Relaxed crystal structures

Ca3Al2P4 (C2/c), relaxed in HSE06:
{"group": "C2/c", "cell": {"a": 12.63, "b": 9.825, "c": 6.457, "beta": 90.43}, "sites": [["Ca", "4e", 0, 0.0991, 0.25], ["Ca", "8f", 0.1208, 0.3708, 0.9704], ["Al", "8f", 0.2037, 0.1239, 0.589], ["P", "8f", 0.1137, 0.328, 0.4768], ["P", "8f", 0.1559, 0.0857, 0.9357]]}

Sr3Ga2N4 (C2/c), relaxed in HSE06:
{"group": "C2/c", "cell": {"a": 11.219, "b": 8.7, "c": 5.757, "beta": 92.46}, "sites": [["Sr", "4e", 0, 0.1016, 0.25], ["Sr", "8f", 0.1209, 0.3632, 0.557], ["Ga", "8f", 0.2057, 0.1184, 0.9173], ["N", "8f", 0.1245, 0.3167, 0.0188], ["N", "8f", 0.1653, 0.0729, 0.5863]]}
